Relaxed surfaces of La3TaO7 (Cmcm)

Miller indices refer to the conventional cell with roughly a = 11.2 Å, b = 7.6 Å, c = 7.8 Å. A slab's termination, or an adsorbate's site, needn't be the most stable one. Unless it was free, the lattice is the bulk crystal's, which may come from another functional.

A (101) slab (24 La, 56 O and 8 Ta atoms), relaxed in r2SCAN:
88
Lattice="7.6003 0 0 0 13.5867 0 0 0 28.3916" pbc="T T F"
O 3.899 2.697 8.229
O 2.318 5.366 8.548
O 6.203 12.302 8.618
O 7.592 2.239 8.717
O 5.252 5.501 8.772
O 3.899 8.999 8.85
O 1.548 12.179 8.823
O 0.497 9.496 8.993
La 5.6 1.29 9.222
La 1.917 1.146 9.324
Ta 3.84 4.307 9.261
La 5.965 8.05 9.389
La 3.994 11.297 9.397
Ta 7.575 11.291 9.432
La 0.101 4.454 9.468
La 2.23 7.545 9.456
O 3.835 0.021 10.107
O 2.222 3.29 10.191
O 0.147 6.761 10.188
O 5.985 10.259 10.359
O 5.151 3.349 10.494
O 3.437 5.568 11
O 0.358 11.895 11.22
O 6.299 0.834 11.552
O 5.317 7.676 11.667
O 3.582 11.17 11.711
O 1.494 0.927 11.796
O 0.151 4.383 11.852
O 2.477 8.005 11.852
La 2.26 3.499 12.47
Ta 3.791 6.639 12.532
La 3.763 13.47 12.531
La 7.495 6.666 12.61
La 1.622 10.197 12.571
Ta 0.015 13.43 12.588
La 6.041 3.045 12.717
La 5.381 9.912 12.723
O 5.235 5.441 13.213
O 6.149 12.216 13.222
O 3.97 2.153 13.349
O 7.43 8.979 13.369
O 2.397 5.71 13.566
O 1.478 12.44 13.593
O 7.258 0.955 14.155
O 4.142 7.821 14.237
O 1.404 3.066 14.825
O 2.323 9.922 14.798
O 7.431 6.624 15.043
O 3.971 13.383 15.023
O 6.165 3.336 15.179
O 5.251 10.147 15.17
La 5.36 5.731 15.674
La 6.019 12.451 15.669
La 3.905 2.11 15.782
Ta 3.785 8.932 15.804
La 2.178 12.166 15.821
Ta 0.009 2.137 15.86
La 1.54 5.277 15.922
La 0.037 8.892 15.86
O 1.323 0.771 16.54
O 3.649 4.393 16.539
O 2.306 7.849 16.596
O 6.084 1.1 16.724
O 0.218 11.192 16.68
O 5.101 7.942 16.839
O 3.443 10.468 17.172
O 0.363 3.208 17.392
O 6.25 5.427 17.898
O 5.415 12.104 18.033
O 3.653 2.015 18.203
O 1.578 5.486 18.201
O 7.566 8.755 18.285
La 1.57 1.231 18.936
La 3.699 4.322 18.923
La 5.436 0.726 19.002
Ta 3.825 11.072 18.959
La 7.407 11.066 18.995
Ta 7.56 4.469 19.131
La 1.883 7.63 19.067
La 5.801 7.486 19.17
O 3.303 12.867 19.399
O 7.501 13.364 19.542
O 6.148 3.275 19.619
O 2.252 10.183 19.568
O 3.808 6.537 19.674
O 1.482 3.41 19.844
O 5.198 10.061 19.774
O 7.501 6.079 20.162

A (110) slab (12 La, 28 O and 4 Ta atoms), relaxed in r2SCAN with the first 17 atoms held:
44
Lattice="6.7439 0 0 0 7.7742 0 0 0 28.1975" pbc="T T F"
La 2.657 5.831 12.018
Ta 6.424 0 12.157
Ta 6.424 3.887 12.157
La 3.447 1.944 12.295
O 1.616 0.237 12.539
O 1.616 3.65 12.539
O 6.679 5.831 12.53
O 6.073 0.237 14.099
O 6.073 3.65 14.099
O 2.928 5.831 14.337
O 3.118 1.944 14.616
La 5.208 5.831 14.878
La 1.821 0 15.296
La 1.821 3.887 15.296
La 5.178 1.944 15.714
O 0.525 5.831 15.976
O 0.715 1.944 16.255
O 1.964 3.686 8.09
O 5.343 5.748 8.13
O 5.494 1.934 8.395
La 0.836 5.604 8.545
La 4.163 3.841 8.966
La 4.53 7.693 9.234
La 0.822 2.067 9.36
O 2.858 6.004 9.668
O 3.079 1.776 10.007
O 0.074 4.151 10.234
O 0.04 7.531 10.191
O 4.489 4.139 11.743
O 6.144 1.947 11.767
O 4.504 7.496 11.781
O 4.116 4.219 16.358
O 4.255 7.577 16.412
O 1.955 7.481 17.753
O 3.749 2.048 17.877
Ta 4.045 3.977 18.189
La 0.33 5.895 18.337
Ta 3.97 0.016 18.431
O 2.116 4.115 18.531
La 1.113 1.801 18.633
O 5.889 3.646 18.615
O 5.909 0.293 18.719
O 4.36 5.855 18.712
O 3 0.601 19.883

A (001) slab (12 La, 28 O and 4 Ta atoms), relaxed in r2SCAN with the first 22 atoms held:
44
Lattice="6.7439 0 0 -2.4613 6.2788 0 0 0 29.4824" pbc="T T F"
O 4.077 3.521 11.707
O 1.79 5.081 11.707
La 0 0 11.945
Ta 2.141 3.139 11.945
O 2.492 1.197 12.182
O 0.205 2.758 12.182
O 5.447 0.68 13.888
La 5.119 3.001 13.888
O 2.396 3.513 13.888
O -1.355 5.32 13.888
La 0.926 5.861 13.888
O 2.492 1.197 15.594
O 0.205 2.758 15.594
La 0 0 15.832
Ta 2.141 3.139 15.832
O 4.077 3.521 16.069
O 1.79 5.081 16.069
La 3.357 0.418 17.775
O 5.638 0.959 17.775
O 1.887 2.766 17.775
La -0.836 3.278 17.775
O -1.165 5.599 17.775
O 2.583 1.349 7.803
O 0.313 2.897 7.803
La 4.138 6.066 8.129
Ta 2.142 3.14 8.194
O 4.095 3.716 8.239
O 1.965 5.168 8.239
La 3.345 0.348 9.857
O 5.651 0.91 9.925
La -0.897 3.241 9.857
O -1.215 5.593 9.925
O 1.882 2.759 10.01
O 4.047 3.382 19.423
O 1.672 5.003 19.423
La 0.092 0.135 19.813
Ta 2.099 3.078 19.761
O 2.43 1.123 20.009
O 0.159 2.672 20.009
La 4.892 3.041 21.522
La 1.045 5.665 21.522
O 5.259 0.796 21.565
O 2.443 3.582 21.607
O -1.178 5.187 21.565

A (101) slab (36 La, 84 O and 12 Ta atoms), relaxed in r2SCAN with the first 42 atoms held:
132
Lattice="7.6003 0 0 0 13.5867 0 0 0 34.7673" pbc="T T F"
O 1.406 3.103 14.803
O 2.394 9.896 14.803
O 7.431 6.592 15.028
O 3.969 13.385 15.028
O 6.194 3.375 15.192
O 5.207 10.168 15.192
La 5.363 5.703 15.648
La 6.037 12.497 15.648
Ta 0 2.103 15.79
La 3.8 2.103 15.79
La 0 8.897 15.79
Ta 3.8 8.897 15.79
La 1.563 5.297 15.932
La 2.237 12.09 15.932
O 1.406 0.832 16.387
O 2.394 7.626 16.387
O 3.631 4.408 16.551
O 0.169 11.202 16.551
O 6.194 1.104 16.777
O 5.207 7.897 16.777
O 0.452 3.216 17.384
O 3.348 10.009 17.384
O 6.194 5.327 17.991
O 5.207 12.12 17.991
O 3.631 2.023 18.216
O 0.169 8.816 18.216
O 1.406 5.599 18.38
O 2.394 12.392 18.38
La 1.563 1.134 18.836
La 2.237 7.928 18.836
Ta 0 4.328 18.978
La 3.8 4.328 18.978
La 0 11.121 18.978
Ta 3.8 11.121 18.978
La 5.363 0.728 19.119
La 6.037 7.521 19.119
O 6.194 3.056 19.575
O 5.207 9.85 19.575
O 3.969 6.633 19.739
O 7.431 13.426 19.739
O 1.406 3.328 19.964
O 2.394 10.122 19.964
O 3.897 2.698 8.237
O 2.323 5.37 8.537
O 6.2 12.299 8.606
O 7.594 2.241 8.719
O 5.257 5.503 8.769
O 3.903 9.011 8.849
O 1.546 12.184 8.83
O 0.486 9.504 8.972
La 5.599 1.296 9.234
La 1.924 1.157 9.324
Ta 3.84 4.316 9.261
La 5.971 8.056 9.372
La 3.991 11.307 9.399
Ta 7.57 11.293 9.423
La 0.104 4.457 9.46
La 2.243 7.544 9.459
O 3.834 0.023 10.114
O 2.218 3.298 10.19
O 0.156 6.768 10.179
O 5.989 10.27 10.365
O 5.145 3.356 10.5
O 3.43 5.584 10.987
O 0.358 11.901 11.219
O 6.299 0.839 11.552
O 5.331 7.673 11.632
O 3.573 11.176 11.717
O 1.492 0.924 11.805
O 0.153 4.388 11.845
O 2.487 8.027 11.854
La 2.272 3.527 12.468
Ta 3.802 6.657 12.53
La 7.485 6.658 12.592
La 1.623 10.22 12.581
Ta 0.028 13.412 12.572
La 3.77 13.478 12.556
La 6.04 3.045 12.714
La 5.363 9.909 12.715
O 5.237 5.425 13.191
O 6.123 12.233 13.212
O 3.965 2.163 13.366
O 7.426 8.99 13.365
O 2.414 5.728 13.574
O 1.425 12.441 13.628
O 7.222 0.99 14.141
O 4.237 7.826 14.169
O 7.163 5.399 20.598
O 4.178 12.234 20.627
O 2.375 0.783 21.139
O 1.386 7.496 21.193
O 3.974 4.234 21.403
O 7.436 11.061 21.401
O 5.277 0.992 21.556
O 6.164 7.8 21.577
La 6.038 3.315 22.052
La 5.361 10.18 22.053
La 2.177 3.004 22.187
La 3.915 6.566 22.175
Ta 7.599 6.567 22.237
La 0.03 13.333 22.212
Ta 3.772 13.399 22.196
La 1.528 9.698 22.299
O 1.313 5.197 22.913
O 3.647 8.836 22.922
O 2.308 12.3 22.963
O 0.227 2.049 23.051
O 6.07 5.551 23.135
O 5.102 12.385 23.216
O 3.442 1.323 23.548
O 0.37 7.641 23.781
O 6.255 9.869 24.267
O 5.411 2.955 24.402
O 3.644 6.457 24.589
O 1.582 9.927 24.577
O 7.566 13.201 24.653
Ta 3.83 1.932 25.345
La 1.558 5.68 25.308
La 3.696 8.768 25.307
La 7.41 1.917 25.369
La 5.43 5.168 25.395
La 1.876 12.067 25.443
Ta 7.561 8.908 25.506
La 5.801 11.928 25.533
O 3.314 3.72 25.795
O 2.254 1.04 25.937
O 7.498 4.214 25.919
O 6.143 7.721 25.998
O 3.807 10.983 26.048
O 5.201 0.925 26.162
O 1.478 7.854 26.23
O 7.503 10.526 26.53
